Relaxed crystal structures

Sr3GaGe3 (C2/m), relaxed in r2SCAN+rVV10:
{"group": "C2/m", "cell": {"a": 11.604, "b": 4.652, "c": 14.536, "beta": 109.55}, "sites": [["Sr", "4i", 0.0188, 0, 0.3844], ["Sr", "4i", 0.1059, 0, 0.9232], ["Sr", "4i", 0.2317, 0, 0.2281], ["Ga", "4i", 0.2804, 0, 0.6068], ["Ge", "4i", 0.3346, 0, 0.449], ["Ge", "4i", 0.4006, 0, 0.924], ["Ge", "4i", 0.4752, 0, 0.7718]]}

Sr2CuN2 (I4/mmm), relaxed in r2SCAN+rVV10:
{"group": "I4/mmm", "cell": {"a": 3.786, "c": 12.588}, "sites": [["Sr", "4e", 0, 0, 0.348], ["Cu", "2a", 0, 0, 0], ["N", "4e", 0, 0, 0.142]]}

Sr4NiZn3 (Pmm2), relaxed in r2SCAN+rVV10:
{"group": "Pmm2", "cell": {"a": 4.408, "b": 4.573, "c": 11.625}, "sites": [["Sr", "1a", 0, 0, 0], ["Sr", "1b", 0, 0.5, 0.4791], ["Sr", "1c", 0.5, 0, 0.7011], ["Sr", "1d", 0.5, 0.5, 0.2071], ["Ni", "1a", 0, 0, 0.3042], ["Zn", "1b", 0, 0.5, 0.7902], ["Zn", "1c", 0.5, 0, 0.3928], ["Zn", "1d", 0.5, 0.5, 0.9063]]}

Sr4NiZn3 (Pmm2), relaxed in PBEsol:
{"group": "Pmm2", "cell": {"a": 4.369, "b": 4.492, "c": 11.637}, "sites": [["Sr", "1a", 0, 0, 0], ["Sr", "1b", 0, 0.5, 0.4779], ["Sr", "1c", 0.5, 0, 0.7006], ["Sr", "1d", 0.5, 0.5, 0.2077], ["Ni", "1a", 0, 0, 0.3015], ["Zn", "1b", 0, 0.5, 0.7884], ["Zn", "1c", 0.5, 0, 0.3941], ["Zn", "1d", 0.5, 0.5, 0.9075]]}

Sr3IrZn3 (C2/m), relaxed in r2SCAN+rVV10:
{"group": "C2/m", "cell": {"a": 11.358, "b": 4.37, "c": 15.674, "beta": 107.45}, "sites": [["Sr", "4i", 0.0245, 0, 0.3915], ["Sr", "4i", 0.1076, 0, 0.9213], ["Sr", "4i", 0.2571, 0, 0.2461], ["Ir", "4i", 0.2743, 0, 0.6163], ["Zn", "4i", 0.3131, 0, 0.4619], ["Zn", "4i", 0.4036, 0, 0.9197], ["Zn", "4i", 0.4413, 0, 0.7619]]}

Sr3GaGe3 (Imm2), relaxed in r2SCAN+rVV10:
{"group": "Imm2", "cell": {"a": 4.172, "b": 4.767, "c": 18.896}, "sites": [["Sr", "2a", 0, 0, 0], ["Sr", "2a", 0, 0, 0.3657], ["Sr", "2b", 0, 0.5, 0.679], ["Ga", "2b", 0, 0.5, 0.2489], ["Ge", "2a", 0, 0, 0.5377], ["Ge", "2a", 0, 0, 0.8226], ["Ge", "2b", 0, 0.5, 0.1174]]}

Sr3IrZn3 (Cmcm), relaxed in r2SCAN+rVV10:
{"group": "Cmcm", "cell": {"a": 4.502, "b": 11.075, "c": 14.092}, "sites": [["Sr", "8f", 0, 0.2599, 0.0983], ["Sr", "4c", 0, 0.9706, 0.25], ["Ir", "4a", 0, 0, 0], ["Zn", "8f", 0, 0.5486, 0.0825], ["Zn", "4c", 0, 0.6698, 0.25]]}
